Relaxed crystal structures

NaBiTe2 (R-3m), no spin, relaxed in r2SCAN:
{"group": "R-3m", "cell": {"a": 4.483, "c": 22.763}, "sites": [["Na", "3a", 0, 0, 0], ["Bi", "3b", 0, 0, 0.5], ["Te", "6c", 0, 0, 0.246]]}

Pd3Te2 (Ibam), relaxed in r2SCAN:
{"group": "Ibam", "cell": {"a": 6.564, "b": 10.977, "c": 5.555}, "sites": [["Pd", "4a", 0, 0, 0.25], ["Pd", "8j", 0.1493, 0.3904, 0], ["Te", "8j", 0.2509, 0.146, 0]]}
